Relaxed structures: Cmc21 WP2(010) on P6/mmm MgB2(0001)

5 cells of WP2(010) on 10 of MgB2(0001), with [20-1] along [5-4-10]; the film is strained by +3.0% and +0.3% in the plane and −0.8% along its normal. The learned potential PET-MAD placed the film on the substrate, for up to three pairs of terminations. DFT then relaxed up to 6 Å on each side of the interface, with the rest of the substrate held and the rest of the film rigid, and the same atoms of each slab alone.

The interface (80 B, 40 Mg, 60 P and 30 W atoms), relaxed in r2SCAN+rVV10:
210
Lattice="-1.5338 7.9696 0 -9.2025 -5.3131 0 0 0 43.2" pbc="T T F"
Mg -7.668 -2.655 7.145
Mg -4.601 -2.655 7.145
Mg -9.202 0.001 7.145
Mg -6.135 0.002 7.145
Mg -3.067 0.001 7.145
Mg 0 0.001 7.145
Mg -7.669 2.658 7.145
Mg -4.601 2.658 7.145
Mg -1.534 2.658 7.145
Mg -3.067 5.315 7.145
B -7.668 -4.427 8.797
B -9.203 -3.541 8.796
B -6.135 -3.541 8.796
B -9.202 -1.771 8.797
B -6.134 -1.771 8.797
B -3.066 -1.771 8.797
B -7.669 -0.884 8.796
B -4.601 -0.884 8.796
B -1.534 -0.884 8.796
B -7.668 0.886 8.797
B -4.6 0.886 8.797
B -1.533 0.886 8.797
B -9.203 1.772 8.796
B -6.135 1.772 8.796
B -3.068 1.772 8.796
B -6.134 3.542 8.797
B -3.067 3.542 8.797
B -4.601 4.429 8.796
B -1.534 4.429 8.796
B -1.533 6.199 8.797
Mg -7.669 -2.654 10.535
Mg -4.601 -2.654 10.535
Mg -9.203 0.003 10.535
Mg -6.135 0.003 10.535
Mg -3.068 0.003 10.535
Mg 0 0.003 10.535
Mg -7.669 2.659 10.535
Mg -4.601 2.659 10.535
Mg -1.534 2.659 10.535
Mg -3.068 5.316 10.535
B -7.669 -4.428 12.222
B -9.203 -3.542 12.222
B -6.135 -3.542 12.222
B -9.203 -1.771 12.222
B -6.135 -1.771 12.222
B -3.067 -1.771 12.222
B -7.669 -0.885 12.222
B -4.601 -0.886 12.222
B -1.534 -0.886 12.222
B -7.669 0.885 12.222
B -4.601 0.885 12.222
B -1.534 0.885 12.222
B -9.203 1.771 12.222
B -6.135 1.771 12.222
B -3.067 1.771 12.222
B -6.135 3.542 12.222
B -3.067 3.542 12.222
B -4.601 4.428 12.222
B -1.534 4.428 12.222
B -1.534 6.199 12.222
Mg -7.669 -2.657 13.968
Mg -4.601 -2.657 13.968
Mg -9.203 0 13.968
Mg -6.135 0 13.968
Mg -3.067 0 13.968
Mg 0 0 13.968
Mg -7.669 2.656 13.968
Mg -4.601 2.656 13.968
Mg -1.534 2.656 13.968
Mg -3.067 5.313 13.968
B -9.218 -3.528 15.748
B -6.15 -3.529 15.722
B -9.193 -1.794 15.732
B -6.126 -1.796 15.733
B -7.683 -0.878 15.734
B -4.616 -0.877 15.73
B -1.546 -0.875 15.727
B -7.654 0.865 15.733
B -4.592 0.868 15.71
B -1.52 0.865 15.732
B -9.222 1.786 15.731
B -6.149 1.784 15.707
B -3.076 1.784 15.725
B -9.194 3.523 15.741
B -6.127 3.525 15.72
B -3.051 3.519 15.735
B -4.618 4.439 15.738
B -1.547 4.439 15.728
B -4.589 6.175 15.735
B -1.521 6.174 15.721
Mg -9.194 -0.002 17.445
Mg -6.129 0.007 17.427
Mg -3.068 -0.027 17.429
Mg -4.576 2.649 17.423
Mg -7.673 2.652 17.437
Mg -7.693 -2.646 17.483
Mg -4.609 -2.649 17.468
Mg -1.52 2.635 17.491
Mg -3.104 5.277 17.467
Mg -1.547 7.958 17.472
B -1.569 6.139 19.019
B -4.59 0.849 19.101
B -3.066 1.748 19.059
B -6.076 1.798 19.138
B -6.156 3.518 19.059
B -7.701 4.396 19.065
B -7.715 -4.441 19.198
B -9.235 -1.765 19.167
B -6.145 -1.697 19.227
B -4.614 -0.873 19.214
B -7.615 -0.835 19.178
B -7.685 0.928 19.245
B -9.16 1.786 19.224
B -1.551 4.402 19.17
B -3.086 7.027 19.151
B -1.504 0.829 19.282
B -3.053 3.509 19.296
B -4.596 4.439 19.311
B -4.66 6.157 19.323
B -9.184 -3.56 19.369
P -5.326 2.88 20.748
P -6.12 -3.031 20.837
P -8.779 -0.822 20.807
P -2.901 0.937 20.768
P -1.911 6.615 20.793
W -6.495 -0.804 21.804
W -0.651 0.88 21.826
W -8.938 1.364 21.877
W -3.152 3.02 21.906
W -5.503 5.106 21.907
P -3.99 -0.425 22.035
P -7.396 -4.151 22.109
P -6.49 1.693 22.107
P -3.069 5.437 22.105
P -0.662 3.28 22.154
P -5.661 -2.226 23.634
P -8.096 -0.142 23.642
P -2.272 1.475 23.626
P -10.564 2.019 23.644
P -4.758 3.607 23.675
W -8.162 -2.6 23.895
W -2.333 -0.989 23.869
W -4.794 1.115 23.865
W -7.254 3.239 23.903
W -1.414 4.851 23.9
P -4.556 -1.057 25.077
P -7.008 1.054 25.083
P -1.186 2.649 25.09
P -9.467 3.183 25.095
P -3.635 4.788 25.094
P -7.483 -1.855 26.193
P -1.654 -0.261 26.193
P -9.937 0.271 26.193
P -4.108 1.865 26.193
P -6.562 3.99 26.193
W -5.255 -1.825 27.371
W -7.709 0.3 27.371
W -1.88 1.894 27.371
W -10.163 2.425 27.371
W -4.335 4.019 27.371
P -8.571 -3.073 27.626
P -2.742 -1.479 27.626
P -5.197 0.646 27.626
P -7.651 2.772 27.626
P -1.822 4.365 27.626
P -6.883 -1.208 29.169
P -1.055 0.386 29.169
P -9.337 0.917 29.169
P -3.509 2.511 29.169
P -5.963 4.636 29.169
W -6.941 -3.681 29.423
W -9.395 -1.556 29.423
W -3.566 0.038 29.423
W -6.02 2.163 29.423
W -2.646 5.883 29.423
P -9.169 -3.707 30.603
P -5.794 0.012 30.603
P -8.248 2.138 30.603
P -2.42 3.732 30.603
P -4.874 5.857 30.603
P -6.234 -2.908 31.72
P -8.688 -0.782 31.72
P -2.859 0.812 31.72
P -5.313 2.937 31.72
P -1.939 6.656 31.72
W -6.478 -0.739 32.932
W -0.65 0.855 32.932
W -8.932 1.386 32.932
W -3.104 2.98 32.932
W -5.558 5.106 32.932
P -7.361 -4.122 33.095
P -9.815 -1.997 33.095
P -3.986 -0.403 33.095
P -6.44 1.723 33.095
P -3.066 5.442 33.095
W -8.182 -2.609 34.797
P -5.653 -2.226 34.841
W -2.354 -1.015 34.797
P -8.107 -0.101 34.841
W -4.808 1.11 34.797
P -2.279 1.493 34.841
P -10.561 2.024 34.841
W -7.262 3.236 34.797
P -4.733 3.618 34.841
W -1.434 4.83 34.797
P -4.432 -0.914 36.171
P -6.886 1.212 36.171
P -1.058 2.806 36.171
P -9.34 3.337 36.171
P -3.512 4.931 36.171

The strained slab of Cmc21 WP2(010) alone (60 P and 30 W atoms), relaxed in r2SCAN+rVV10:
90
Lattice="-1.5338 7.9696 0 -9.2025 -5.3131 0 0 0 28.8" pbc="T T F"
P -6.159 -2.891 6.628
P -8.613 -0.766 6.628
P -2.784 0.828 6.628
P -5.239 2.953 6.628
P -1.864 6.673 6.628
W -6.506 -0.821 7.946
W -0.678 0.773 7.946
W -8.96 1.304 7.946
W -3.132 2.899 7.946
W -5.586 5.024 7.946
P -7.343 -4.145 8.039
P -9.796 -2.019 8.039
P -3.968 -0.425 8.039
P -6.422 1.7 8.039
P -3.048 5.419 8.039
P -5.659 -2.294 9.685
P -8.113 -0.168 9.685
P -2.285 1.426 9.685
P -10.567 1.957 9.685
P -4.739 3.551 9.685
W -8.166 -2.649 9.872
W -2.338 -1.055 9.872
W -4.792 1.07 9.872
W -7.246 3.195 9.872
W -1.417 4.789 9.872
P -4.555 -1.112 11.095
P -7.009 1.013 11.095
P -1.181 2.607 11.095
P -9.463 3.138 11.095
P -3.635 4.733 11.095
P -7.494 -1.914 12.197
P -1.666 -0.32 12.197
P -9.948 0.211 12.197
P -4.12 1.805 12.197
P -6.574 3.93 12.197
W -5.267 -1.885 13.376
W -7.721 0.24 13.376
W -1.892 1.834 13.376
W -10.175 2.365 13.376
W -4.346 3.959 13.376
P -8.583 -3.133 13.63
P -2.754 -1.539 13.63
P -5.208 0.586 13.63
P -7.662 2.712 13.63
P -1.834 4.306 13.63
P -6.895 -1.268 15.174
P -1.067 0.326 15.174
P -9.349 0.857 15.174
P -3.52 2.451 15.174
P -5.975 4.576 15.174
W -6.953 -3.741 15.428
W -9.407 -1.616 15.428
W -3.578 -0.022 15.428
W -6.032 2.104 15.428
W -2.658 5.823 15.428
P -9.181 -3.766 16.608
P -5.806 -0.047 16.608
P -8.26 2.078 16.608
P -2.432 3.672 16.608
P -4.886 5.797 16.608
P -6.245 -2.967 17.724
P -8.699 -0.842 17.724
P -2.871 0.752 17.724
P -5.325 2.877 17.724
P -1.951 6.596 17.724
W -6.49 -0.799 18.937
W -0.661 0.795 18.937
W -8.944 1.327 18.937
W -3.115 2.921 18.937
W -5.569 5.046 18.937
P -7.372 -4.181 19.1
P -9.826 -2.056 19.1
P -3.998 -0.462 19.1
P -6.452 1.663 19.1
P -3.078 5.382 19.1
W -8.194 -2.669 20.802
P -5.665 -2.286 20.846
W -2.366 -1.075 20.802
P -8.119 -0.161 20.846
W -4.82 1.051 20.802
P -2.29 1.433 20.846
P -10.573 1.965 20.846
W -7.274 3.176 20.802
P -4.744 3.559 20.846
W -1.445 4.77 20.802
P -4.444 -0.973 22.176
P -6.898 1.152 22.176
P -1.07 2.746 22.176
P -9.352 3.277 22.176
P -3.524 4.871 22.176

The interface (80 B, 40 Mg, 60 P and 30 W atoms), relaxed in r2SCAN+rVV10:
210
Lattice="-1.5338 7.9696 0 -9.2025 -5.3131 0 0 0 43.2" pbc="T T F"
B -7.668 -4.418 6.941
B -9.199 -3.532 6.939
B -6.131 -3.532 6.939
B -9.202 -1.761 6.941
B -6.134 -1.761 6.941
B -3.067 -1.761 6.941
B -7.665 -0.875 6.939
B -4.598 -0.875 6.939
B -1.53 -0.875 6.939
B -7.668 0.895 6.941
B -4.6 0.895 6.941
B -1.533 0.895 6.941
B -9.199 1.781 6.939
B -6.131 1.781 6.939
B -3.064 1.781 6.939
B -6.134 3.552 6.941
B -3.067 3.552 6.941
B -4.598 4.438 6.939
B -1.53 4.438 6.939
B -1.533 6.208 6.941
Mg -7.671 -2.651 8.616
Mg -4.603 -2.651 8.616
Mg -9.204 0.005 8.616
Mg -6.137 0.005 8.616
Mg -3.069 0.005 8.616
Mg -0.002 0.005 8.616
Mg -7.671 2.662 8.616
Mg -4.603 2.662 8.616
Mg -1.536 2.662 8.616
Mg -3.069 5.318 8.616
B -9.202 -3.542 10.362
B -6.134 -3.542 10.362
B -9.2 -1.772 10.359
B -6.133 -1.772 10.359
B -7.668 -0.886 10.362
B -4.6 -0.886 10.362
B -7.667 0.884 10.359
B -4.599 0.884 10.359
B -1.532 0.884 10.359
B -9.202 1.771 10.362
B -6.134 1.771 10.362
B -3.067 1.771 10.362
B -9.2 3.541 10.359
B -6.133 3.541 10.359
B -3.065 3.541 10.359
B -4.6 4.427 10.362
B -1.533 4.427 10.362
B -4.599 6.197 10.359
B -1.532 6.197 10.359
B -3.067 7.084 10.362
Mg -7.669 -2.657 12.065
Mg -4.601 -2.657 12.065
Mg -9.203 0 12.065
Mg -6.135 0 12.065
Mg -3.067 0 12.065
Mg 0 0 12.065
Mg -7.669 2.656 12.065
Mg -4.601 2.656 12.065
Mg -1.534 2.656 12.065
Mg -3.067 5.313 12.065
B -7.669 -4.428 13.811
B -9.203 -3.542 13.811
B -6.135 -3.542 13.811
B -9.203 -1.771 13.811
B -6.135 -1.771 13.811
B -3.067 -1.771 13.811
B -7.669 -0.885 13.811
B -4.601 -0.886 13.811
B -1.534 -0.886 13.811
B -7.669 0.885 13.811
B -4.601 0.885 13.811
B -1.534 0.885 13.811
B -9.203 1.771 13.811
B -6.135 1.771 13.811
B -3.067 1.771 13.811
B -6.135 3.542 13.811
B -3.067 3.542 13.811
B -4.601 4.428 13.811
B -1.534 4.428 13.811
B -1.534 6.199 13.811
Mg -6.148 -0.013 15.538
Mg -3.062 -0.004 15.517
Mg -7.678 2.652 15.546
Mg -4.605 2.651 15.514
Mg -1.522 2.661 15.544
Mg -6.142 5.304 15.525
Mg -3.054 5.314 15.533
Mg -7.672 -2.655 15.553
Mg -9.202 -0.009 15.559
Mg -10.727 2.65 15.552
B -6.152 -3.539 17.296
B -9.192 -1.795 17.347
B -6.122 -1.805 17.315
B -7.678 -0.88 17.337
B -4.635 -0.889 17.285
B -4.608 0.849 17.255
B -1.508 0.872 17.302
B -6.175 1.766 17.289
B -3.058 1.777 17.263
B -6.141 3.518 17.268
B -3.027 3.531 17.301
B -4.606 4.438 17.265
B -1.546 4.44 17.343
B -4.568 6.171 17.276
B -1.516 6.18 17.318
B -3.064 7.085 17.29
B -9.23 -3.523 17.351
B -7.642 0.847 17.351
B -9.227 1.783 17.363
B -9.177 3.512 17.357
Mg -4.599 2.645 18.678
Mg -3.115 -0.025 18.756
Mg -6.061 5.307 18.915
Mg -7.625 -2.7 18.961
Mg -9.195 0.01 18.969
Mg -0.049 0.024 19.039
Mg -6.127 -0.022 19.147
Mg -7.659 2.633 19.106
Mg -1.57 2.634 19.141
Mg -3.084 5.293 19.07
P -8.114 -1.22 20.937
P -2.246 0.439 20.943
P -7.259 4.604 20.946
P -1.417 6.231 20.938
P -4.748 2.495 21.01
W -5.969 -1.203 22.131
W -8.439 0.919 22.113
W -5.07 4.651 22.134
P -9.309 -2.453 22.244
P -3.478 -0.842 22.21
W -0.135 0.392 22.154
P -5.956 1.249 22.244
W -2.59 2.524 22.171
P -2.588 4.978 22.244
P -8.403 3.363 22.254
P -5.169 -2.732 23.88
P -7.619 -0.599 23.867
P -1.792 0.99 23.891
P -10.072 1.51 23.879
P -4.266 3.128 23.884
W -7.671 -3.076 24.089
W -4.3 0.641 24.083
W -6.76 2.763 24.091
W -0.926 4.361 24.086
W -3.383 6.489 24.079
P -4.064 -1.543 25.29
P -6.519 0.58 25.294
P -0.684 2.177 25.299
P -8.976 2.704 25.295
P -3.144 4.303 25.295
P -6.998 -2.342 26.405
P -9.452 -0.216 26.405
P -3.624 1.378 26.405
P -6.078 3.503 26.405
P -2.704 7.222 26.405
W -4.77 -2.312 27.583
W -7.224 -0.187 27.583
W -1.396 1.407 27.583
W -9.678 1.938 27.583
W -3.85 3.532 27.583
P -8.086 -3.56 27.838
P -4.712 0.159 27.838
P -7.166 2.284 27.838
P -1.338 3.878 27.838
P -3.792 6.004 27.838
P -6.398 -1.695 29.381
P -0.57 -0.102 29.381
P -8.852 0.43 29.381
P -3.024 2.024 29.381
P -5.478 4.149 29.381
W -8.91 -2.043 29.636
W -3.082 -0.449 29.636
W -5.536 1.676 29.636
W -7.99 3.802 29.636
W -2.162 5.396 29.636
P -8.684 -4.194 30.816
P -5.31 -0.475 30.816
P -7.764 1.651 30.816
P -1.936 3.245 30.816
P -4.389 5.37 30.816
P -8.203 -1.269 31.932
P -2.375 0.325 31.932
P -4.829 2.45 31.932
P -7.283 4.575 31.932
P -1.454 6.169 31.932
W -5.993 -1.226 33.145
W -0.165 0.368 33.145
W -8.447 0.899 33.145
W -2.619 2.493 33.145
W -5.073 4.619 33.145
P -9.33 -2.483 33.307
P -3.502 -0.89 33.307
P -5.956 1.236 33.307
P -8.41 3.361 33.307
P -2.582 4.955 33.307
W -7.698 -3.096 35.009
W -4.323 0.623 35.009
W -6.777 2.748 35.009
W -0.949 4.343 35.009
W -3.403 6.468 35.009
P -5.168 -2.713 35.054
P -7.622 -0.588 35.054
P -1.794 1.006 35.054
P -10.076 1.537 35.054
P -4.248 3.131 35.054
P -3.948 -1.401 36.384
P -6.402 0.725 36.384
P -0.573 2.319 36.384
P -8.856 2.85 36.384
P -3.027 4.444 36.384
